Relaxed surfaces of Sr3ScB3O9 (R-3)

Miller indices refer to the conventional cell with roughly a = 12.1 Å, c = 9.2 Å. A slab's termination, or an adsorbate's site, needn't be the most stable one. Unless it was free, the lattice is the bulk crystal's, which may come from another functional.

A (11-20) slab (12 B, 36 O, 4 Sc and 12 Sr atoms), relaxed in r2SCAN:
64
Lattice="7.6385 0 0 3.6879 8.4208 0 0 0 27.8011" pbc="T T F"
O 10.593 6.869 7.692
Sr 6.536 0.896 7.956
Sr 4.063 4.625 8.684
B 9.94 6.748 8.869
O 5.831 2.922 9.122
O 0.911 0.953 9.166
O 3.285 0.528 9.313
B 2.232 1.379 9.284
O 9.423 5.539 9.283
O 2.478 2.75 9.499
O 9.753 7.841 9.723
B 6.64 2.964 10.234
O 4.758 6.53 10.308
Sr 7.259 6.781 10.384
O 7.321 4.11 10.584
Sc 9.365 4.178 10.791
Sc 0.106 0.014 10.89
O 6.688 1.892 11.132
O 3.857 4.517 11.201
Sr 4.156 1.803 11.397
B 4.703 5.613 11.354
O 1.714 0.67 12.065
O 8.901 5.714 12.202
B 9.2 7.051 12.386
O 1.867 3.001 12.515
O 5.488 5.748 12.456
O 10.522 7.438 12.533
O 8.183 7.961 12.49
B 1.408 1.752 12.885
Sr 7.055 3.855 13.199
O 4.948 2.626 13.754
Sr 3.278 4.99 13.777
O 0.715 1.584 14.047
Sr 6.073 7.641 14.024
Sr 6.247 0.356 14.602
B 4.255 2.458 14.916
O 3.796 1.209 15.286
O 8.806 4.671 15.312
O 6.468 5.193 15.268
O 3.863 6.884 15.345
B 7.79 5.581 15.415
O 8.089 6.917 15.599
O 3.949 3.54 15.736
Sr 1.507 2.407 16.404
B 4.648 7.018 16.447
O 5.494 8.114 16.6
O 6.614 2.318 16.669
Sc 5.558 4.196 16.912
Sc 3.936 0.033 17.011
O 5.98 0.1 17.217
Sr 9.731 5.85 17.417
O 4.593 6.101 17.493
B 6.661 1.247 17.567
O 7.236 4.79 18.078
O 3.185 1.46 18.302
B 3.431 2.831 18.517
O 2.378 3.682 18.488
O 7.567 7.092 18.518
O 4.752 3.257 18.635
O 7.471 1.288 18.679
B 7.05 5.884 18.933
Sr 5.288 8.006 19.117
Sr 6.766 3.315 19.845
O 6.396 5.762 20.109

A (3-2-12) slab (24 B, 72 O, 8 Sc and 24 Sr atoms), relaxed in r2SCAN:
128
Lattice="9.3015 0 0 -3.2443 13.9532 0 0 0 27.3521" pbc="T T F"
O 4.011 1.237 8.123
O 8.011 0.144 8.249
O 5.07 10.139 8.2
O 3.803 5.96 8.403
O 0.2 5.319 8.593
O -1.337 9.736 8.574
B 4.98 1.892 8.722
O 0.9 2.095 8.717
Sr 2.587 3.962 8.699
Sr 0.305 7.77 8.664
O 0.922 10.451 8.753
B 3.626 13.856 8.937
Sr 6.116 12.179 9.091
O 6.157 1.132 9.232
Sc 8.318 1.931 9.239
O 4.982 3.181 9.156
B 3.65 7.016 9.236
Sc 6.164 8.988 9.169
B -0.357 10.459 9.212
Sr 6.037 5.369 9.359
Sr 0.767 13.065 9.385
O 3.303 12.698 9.541
B 1.677 1.372 9.618
O 2.456 7.576 9.62
Sr 3.128 10.029 9.646
O 1.719 0.025 9.666
B -0.174 4.688 9.715
O 7.987 3.858 9.784
O 4.813 7.56 9.81
O 7.54 7.38 10.203
O -0.702 11.26 10.309
O 2.287 2.151 10.618
O 5.674 10.081 10.828
O 0.551 4.789 10.9
O 8.5 1.014 11.032
O 0.084 8.572 11.165
B -0.987 7.692 11.31
Sr 4.792 2.445 11.608
O 3.306 4.665 11.562
O 5.637 5.025 11.741
O 1.146 13.896 11.725
B 6.353 10.845 11.754
O 2.086 10.886 11.826
O 6.017 12.161 11.889
Sc 1.681 3.541 12.087
Sr 1.816 6.952 12.077
Sr 3.68 13.115 12.076
Sr 1.526 0.114 12.199
B 8.261 1.801 12.158
B 4.379 5.246 12.221
Sc -0.021 10.48 12.155
Sr 5.595 7.952 12.405
O -1.217 7.111 12.528
O 7.002 1.945 12.637
O 3.221 8.908 12.626
O -2.07 10.203 12.608
Sr 7.841 4.626 12.722
B 2.931 10.233 12.713
O 0.044 2.382 12.77
B 0.98 13.244 12.915
O -0.094 12.409 13.14
O 4.131 6.103 13.275
O 2.784 2.299 13.396
O 1.102 4.795 13.648
O 3.549 10.994 13.704
O 1.867 13.489 13.956
O 0.52 9.686 14.077
O 4.745 3.38 14.212
B 3.671 2.545 14.437
B 1.72 5.556 14.639
Sr 6.112 11.163 14.63
O 4.606 13.407 14.583
O 6.721 5.586 14.744
O 1.429 6.88 14.726
O -2.352 13.844 14.716
O 5.868 8.677 14.824
Sr -0.945 7.837 14.947
B 0.271 10.543 15.131
B 8.936 0.034 15.194
Sr 6.369 1.722 15.153
Sc 4.672 5.309 15.197
Sr 0.971 2.674 15.277
Sr 2.835 8.837 15.276
Sc 2.969 12.248 15.266
O 7.935 3.628 15.463
O 2.565 4.903 15.527
O 3.504 1.893 15.627
B 7.6 4.944 15.598
O -0.986 10.763 15.611
Sr -0.141 13.344 15.744
O 1.344 11.124 15.79
B 5.638 8.097 16.042
O 4.567 7.217 16.187
O 8.696 0.821 16.32
O -1.024 5.708 16.524
O 4.099 11 16.452
O 2.363 13.638 16.734
O 5.353 4.529 17.043
O 6.412 8.409 17.149
O -0.162 8.229 17.542
B 4.825 11.101 17.637
O 5.965 11.931 17.568
B 6.218 0.463 17.734
O 6.176 1.811 17.686
Sr 1.523 5.76 17.706
O 2.195 8.213 17.732
O 1.348 3.091 17.812
Sr 3.883 2.724 17.967
Sr -1.387 10.42 17.993
O 1.738 0.703 18.12
B 5.008 5.33 18.14
B 1.001 8.773 18.116
Sc 5.635 13.858 18.113
Sc -1.513 6.801 18.183
O -0.331 12.608 18.197
Sr 7.836 3.61 18.261
B 1.025 1.933 18.416
O 3.729 5.338 18.599
O 3.751 13.694 18.635
B -0.329 13.897 18.63
Sr 4.346 8.019 18.688
Sr 2.063 11.827 18.653
O 5.987 6.053 18.778
O 4.451 10.469 18.76
O 0.848 9.829 18.949
O -0.116 1.692 19.103
O 3.884 0.599 19.229
O -0.419 5.65 19.152

A (02-21) slab (18 B, 54 O, 6 Sc and 18 Sr atoms), relaxed in r2SCAN with the first 39 atoms held:
96
Lattice="9.3015 0 0 -1.4065 9.1945 0 0 0 29.2845" pbc="T T F"
B 4.208 5.007 12.035
O 1.808 8.596 12.257
O 5.129 4.055 12.441
O 7.883 3.424 12.517
O 4.322 6.294 12.47
Sr 3.099 2.209 12.627
Sr 1.529 5.887 12.729
O 0.917 3.392 12.977
O 5.702 1.357 13.057
B -0.338 2.921 13.224
O -0.828 7.19 13.299
O 5.827 8.764 13.441
B 1.532 8.669 13.59
Sc 0 0 13.769
B 6.363 0.526 13.947
O 2.068 0.43 14.096
O 8.723 2.004 14.238
B 8.233 6.274 14.313
O 2.193 7.838 14.48
O 6.978 5.803 14.56
Sr 6.366 3.308 14.808
Sr 4.796 6.985 14.91
O 0.012 5.77 15.02
O 3.573 2.901 15.068
O 2.766 5.14 15.096
O 6.087 0.598 15.28
B 3.687 4.188 15.502
Sr 0.937 3.279 15.809
O 7.782 8.592 15.817
Sc 1.622 6.594 16.047
Sr 3.714 0.715 16.286
O 4.763 4.596 16.278
B -0.443 9 16.592
O 7.865 3.395 16.815
O 1.077 1.093 17.027
O 0.479 8.048 16.999
O 3.233 7.418 17.075
Sr 7.75 6.203 17.184
Sr 7.586 0.686 17.287
O 6.191 4.45 7.686
Sr 5.549 1.885 8.023
Sr 6.532 7.101 8.137
O 4.596 8.578 8.119
O 3.745 0.131 8.275
B 3.276 8.372 8.477
O -0.408 6.787 8.651
O 3.642 3.237 8.79
O 1.201 4.948 8.903
B 6.098 4.551 9.013
Sc 3.172 5.174 9.315
O 2.959 7.259 9.32
B 0.259 5.862 9.38
O 5.315 5.555 9.614
B 3.432 2.319 9.791
O 6.859 3.76 9.881
Sr 0.64 8.631 10.007
O 2.218 1.921 10.245
Sr 0.143 3.183 10.384
O 4.593 1.828 10.454
O 6.753 8.09 10.493
O 7.487 1.164 10.588
O 0.041 5.773 10.768
B 8.376 0.161 10.958
Sr 4.247 8.459 11.175
O 3.097 4.624 11.295
Sc 6.264 2.576 11.424
Sr 7.003 5.914 11.649
O 0.15 0.493 11.759
O 1.013 5.422 17.709
O 5.565 7.409 17.65
B 4.282 6.944 17.825
O 5.337 1.999 18.008
B 7.606 3.465 18.142
O 2.583 3.652 18.093
Sc 4.632 4.025 18.414
B 1.63 4.544 18.594
O 6.847 4.479 18.696
O 3.639 0.578 18.862
B 4.909 1.013 18.884
O 4.008 6.06 18.863
O 8.187 2.523 19.045
Sr 1.564 7.447 19.244
Sr 1.668 1.844 19.489
O 5.882 0.346 19.653
O 1.21 4.481 19.885
O 8.057 7.149 19.918
Sr 5.6 7.211 20.286
O 4.747 3.45 20.374
Sc 7.207 1.544 20.498
B -1.038 8.424 20.452
O 8.532 0.05 20.676
O 0.194 8.898 20.667
Sr 8.292 4.864 20.784
B 5.714 3.938 21.213
O 5.929 5.242 21.515
O 6.754 3.041 21.649

A (10-11) slab (12 B, 36 O, 4 Sc and 12 Sr atoms), relaxed in r2SCAN with the first 23 atoms held:
64
Lattice="7.6385 0 0 -1.9753 7.3787 0 0 0 28.6554" pbc="T T F"
O -0.999 6.772 11.691
O 3.187 4.742 12.005
O -0.116 4.594 12.168
O 5.959 0.561 12.296
Sr 5.278 2.993 12.373
O 3.171 1.618 12.948
B 3.493 5.341 13.216
O 0.839 1.964 13.386
Sc 0 0 13.494
O 4.824 5.415 13.602
B 2.17 2.038 13.772
O 2.492 5.761 14.04
Sr 0.385 4.385 14.615
O -0.295 6.818 14.692
O 5.779 2.785 14.82
O 2.476 2.637 14.983
Sr 4.137 0.525 15.297
O 6.663 0.607 15.297
B 6.642 1.98 15.501
Sr 4.25 4.557 15.908
B -0.568 6.724 16.049
O -0.18 2.515 16.485
O -1.233 5.653 16.567
Sr 2.322 6.729 7.801
O 4.313 1.685 7.918
O 0.134 5.437 7.899
O 4.423 5.404 8.123
Sr 5.971 3.396 8.326
O 0.728 3.19 8.549
B 0.861 4.527 8.636
Sr -1.439 7.054 8.989
B 3.622 1.79 9.094
O 2.748 0.807 9.53
O 1.755 5.066 9.597
O 3.871 2.876 9.945
Sc 3.808 4.959 9.924
O 3.669 7.065 10.12
O 6.854 1.714 10.402
O 5.845 4.871 10.51
B 6.191 0.659 10.919
Sr 1.413 2.792 10.918
B -0.981 5.395 11.484
Sr 1.547 6.824 11.588
O 1.901 0.313 16.93
Sc 1.828 2.397 16.895
O 3.034 6.473 17.157
O 1.806 4.433 17.342
O 3.795 2.279 17.497
Sr 7.064 0.277 17.937
B 2.418 5.535 17.902
B 4.659 2.733 18.479
Sr -0.484 4.087 18.614
O 4.558 4.077 18.875
O 5.609 1.93 18.982
O 1.096 1.969 18.99
Sr 3.16 0.43 19.175
O 2.364 5.758 19.279
O -1.151 6.357 19.966
B 1.596 2.651 20.079
Sc 3.206 4.372 20.408
O 2.889 2.364 20.544
O 1.1 3.822 20.539
B 5.596 5.946 20.755
O 4.64 5.516 21.462
